Relaxed point defects in STeZn2 (I-42d)

Each is one defect in a periodic cell, named by the atoms that it adds and removes. Nearby atoms may have rearranged, and its site needn't be the most stable one. Unless it was free, the lattice is the bulk crystal's, which may come from another functional.

Zn in place of one Te atom (S12Te11Zn25, charge -1, atomic moments summing to 0.5 μB), loosely relaxed in r2SCAN+rVV10:
48
Lattice="2.8617 -8.5851 -5.7068 2.8617 8.5851 -5.7068 8.5851 -2.8617 5.7068" pbc="T T T"
Te 8.57 -0.024 -8.536
S 5.807 -2.823 -8.443
S 5.665 2.75 -8.435
Zn 4.293 -4.043 -7.141
Zn 7.241 -1.558 -6.823
Zn 4.22 1.488 -6.71
Te 5.709 -5.75 -5.717
S 8.678 -2.972 -5.676
S 14.288 -2.877 -5.677
Te 11.409 -0.022 -5.699
Zn 5.767 -0.062 -5.624
Zn 3.862 -1.179 -4.714
Zn 7.518 1.255 -4.689
Zn 7.323 -4.263 -4.273
Zn 4.032 -7.154 -4.23
Zn 13.163 -4.338 -4.209
Zn 9.812 -1.498 -4.231
Zn 4.088 4.303 -4.183
Te 5.613 -2.685 -3.056
Te 5.801 2.723 -2.976
S 8.556 -5.73 -2.912
S 2.794 -0.014 -2.888
S 8.608 -0.001 -2.888
S 8.573 5.703 -2.869
Te 11.52 -2.867 -2.777
Zn 4.299 -4.45 -1.561
Zn 7.159 -6.918 -1.473
Zn 9.992 -4.56 -1.486
Zn 7.115 -1.192 -1.518
Zn 4.267 1.186 -1.502
Zn 7.159 4.41 -1.489
Zn 9.98 -10.282 -1.399
Zn 1.414 -1.188 -1.414
Zn 10.006 1.188 -1.444
S 5.787 -5.608 -0.118
Te 8.586 -2.832 -0.069
S 11.327 -5.825 -0.031
Te 2.862 -2.869 -0.014
S 5.698 -0.007 -0.039
Te 8.627 2.853 0.02
S 11.375 0.073 0.101
Zn 6.95 -4.26 1.395
Zn 4.511 -1.428 1.412
Zn 6.905 1.423 1.373
Zn 10.234 -7.266 1.5
Zn 10.177 -1.405 1.457
Te 8.581 -5.718 2.847
Te 8.516 0.013 2.886

Zn in place of one Te atom (S12Te11Zn25, charge -3, atomic moments summing to 0.5 μB), relaxed in r2SCAN+rVV10:
48
Lattice="2.8617 -8.5851 -5.7068 2.8617 8.5851 -5.7068 8.5851 -2.8617 5.7068" pbc="T T T"
S 5.763 -2.877 -8.522
Te 8.544 -0.061 -8.506
Zn 4.295 -4.049 -7.151
Zn 7.072 -1.636 -6.715
Zn 4.619 1.725 -6.652
Te 5.721 -5.763 -5.726
S 14.25 -2.884 -5.665
Zn 5.655 -0.125 -5.732
Te 11.376 -0.036 -5.69
Te 5.725 5.694 -5.71
S 8.689 -2.991 -5.648
Zn 7.247 1.309 -4.85
Zn 3.945 -1.199 -4.653
Zn 7.338 -4.284 -4.264
Zn 4.051 -7.176 -4.236
Zn 13.083 -4.3 -4.156
Zn 9.79 -1.525 -4.168
Zn 4.041 4.277 -4.215
Te 5.651 -2.751 -2.994
Te 5.786 2.77 -2.958
S 2.864 -5.693 -2.885
S 8.584 -5.746 -2.894
S 8.575 0.024 -2.904
S 8.559 5.708 -2.866
S 2.776 -0.027 -2.81
Te 11.427 2.849 -2.838
Te 11.564 -2.77 -2.703
Zn 7.149 -6.937 -1.475
Zn 4.353 -4.462 -1.546
Zn 10.042 -4.511 -1.509
Zn 7.166 -1.202 -1.539
Zn 4.299 1.193 -1.512
Zn 7.123 4.419 -1.471
Zn 9.961 -10.269 -1.394
Zn 1.391 -1.201 -1.376
Zn 9.97 1.132 -1.444
S 11.333 -5.815 -0.068
S 5.799 -5.626 -0.096
Te 8.59 -2.854 -0.039
S 5.728 -0.021 -0.048
S 11.392 0.059 0.05
Te 8.621 2.859 0.022
Zn 10.221 -7.201 1.408
Zn 6.94 -4.278 1.418
Zn 4.487 -1.392 1.417
Zn 10.27 -1.445 1.42
Zn 6.924 1.408 1.382
Te 8.549 -0.033 2.864
